Relaxed surfaces of ScMgB4 (P6/mmm)

Miller indices refer to the conventional cell with roughly a = 3.1 Å, c = 7.0 Å. A slab's termination, or an adsorbate's site, needn't be the most stable one. Unless it was free, the lattice is the bulk crystal's, which may come from another functional.

A (0001) slab (16 B, 4 Mg and 4 Sc atoms), relaxed in r2SCAN:
24
Lattice="3.1133 0 0 0 5.3923 0 0 0 28.9488" pbc="T T F"
Mg 0 0 7.689
B 1.557 0.93 9.218
B 0 1.812 9.229
B 0 3.58 9.229
B 1.557 4.462 9.218
Sc 1.557 2.696 10.946
Sc 0 0 10.961
B 1.557 0.896 12.7
B 0 1.797 12.69
B 0 3.595 12.69
B 1.557 4.496 12.7
Mg 0 0 14.475
Mg 1.557 2.696 14.474
B 0 1.8 16.249
B 0 3.592 16.249
B 1.557 0.899 16.259
B 1.557 4.493 16.259
Sc 0 0 18.003
Sc 1.557 2.696 17.988
B 1.557 0.884 19.72
B 0 1.766 19.731
B 0 3.626 19.731
B 1.557 4.508 19.72
Mg 1.557 2.696 21.26

A (0001) slab (8 B, 2 Mg and 2 Sc atoms), relaxed in r2SCAN with the first 6 atoms held:
12
Lattice="3.1133 0 0 -1.5566 2.6962 0 0 0 27.1736" pbc="T T F"
Sc 0 0 10.962
B 1.557 0.899 12.699
B 0 1.797 12.699
Mg 0 0 14.474
B 1.557 0.899 16.25
B 0 1.797 16.25
Mg 0 0 7.557
B 1.557 0.899 9.242
B 0 1.797 9.242
Sc 0 0 18.052
B 1.557 0.899 19.674
B 0 1.797 19.674

A (10-12) slab (20 B, 5 Mg and 5 Sc atoms), relaxed in r2SCAN:
30
Lattice="3.1133 0 0 0 8.8555 0 0 0 24.1909" pbc="T T F"
B 1.557 0.67 7.646
B 0 5.205 7.609
Sc 1.557 7.04 7.609
B 0 0.252 7.919
Mg 0 2.744 7.921
B 1.557 4.643 8.14
B 0 7.974 9.485
B 1.557 3.562 9.648
Sc 0 5.534 9.958
Mg 1.557 1.131 10.059
B 1.557 7.505 10.182
B 0 3.036 10.355
B 1.557 6.423 11.663
B 0 1.961 11.804
Sc 1.557 3.93 12.095
Mg 0 8.358 12.095
B 0 5.899 12.387
B 1.557 1.437 12.528
B 0 4.824 13.835
B 1.557 0.355 14.009
Mg 1.557 6.73 14.132
Sc 0 2.326 14.233
B 1.557 4.298 14.543
B 0 8.742 14.706
B 1.557 3.217 16.051
Mg 0 5.116 16.27
B 0 7.608 16.272
B 1.557 7.191 16.545
Sc 1.557 0.821 16.582
B 0 2.655 16.582

A (10-13) slab (48 B, 12 Mg and 12 Sc atoms), relaxed in r2SCAN:
72
Lattice="6.2265 0 0 1.5566 10.7129 0 0 0 25.5072" pbc="T T F"
Mg 6.229 2.49 7.6
B 3.111 4.759 7.778
B 6.232 4.802 7.769
B 1.56 4.149 8.159
B 4.67 4.147 8.154
Sc 1.556 6.618 8.186
Sc 4.673 6.591 8.171
B 1.558 9.076 8.616
B 4.671 8.978 8.678
B 3.111 8.511 8.871
B 6.231 8.505 8.866
Mg 1.551 0.224 9.288
Mg 4.675 0.223 9.289
B 1.578 2.699 9.34
B 4.649 2.7 9.336
B 3.114 2.035 9.919
B 6.228 2.059 9.943
Sc 3.114 4.563 10.093
Sc 6.228 4.586 10.118
B 3.121 7.052 10.15
B 6.222 7.061 10.155
B 1.559 6.455 10.746
B 4.67 6.447 10.75
Mg 1.556 8.931 11.064
Mg 4.67 8.937 11.092
B 3.114 0.726 11.176
B 6.226 0.726 11.18
B 1.556 0.06 11.773
B 4.67 0.06 11.772
Sc 1.56 2.559 11.844
Sc 4.668 2.562 11.841
B 1.558 5.089 11.96
B 4.67 5.087 11.959
B 3.112 4.411 12.553
B 6.229 4.413 12.563
Mg 3.112 6.909 12.752
Mg 6.228 6.909 12.755
B 3.111 9.405 12.945
B 6.228 9.407 12.954
B 1.555 8.728 13.547
B 4.67 8.731 13.548
Sc 3.116 0.543 13.666
Sc 6.223 0.545 13.663
B 3.113 3.045 13.735
B 6.228 3.045 13.734
B 1.557 2.378 14.327
B 4.669 2.379 14.331
Mg 1.557 4.887 14.443
Mg 4.669 4.881 14.415
B 1.555 7.363 14.761
B 4.67 7.371 14.757
B 3.118 6.757 15.352
B 6.219 6.766 15.358
Sc 3.112 9.232 15.389
Sc 6.226 9.254 15.414
B 1.556 1.045 15.564
B 4.669 1.07 15.589
B 3.134 0.405 16.171
B 6.205 0.406 16.167
Mg 3.108 2.882 16.218
Mg 6.232 2.881 16.219
B 3.109 5.312 16.641
B 6.229 5.307 16.637
B 4.669 4.839 16.83
B 1.555 4.742 16.891
Sc 1.557 7.2 17.322
Sc 4.667 7.227 17.336
B 1.553 9.669 17.348
B 4.67 9.67 17.353
B 3.108 9.015 17.738
B 6.229 9.059 17.729
Mg 1.554 0.615 17.907
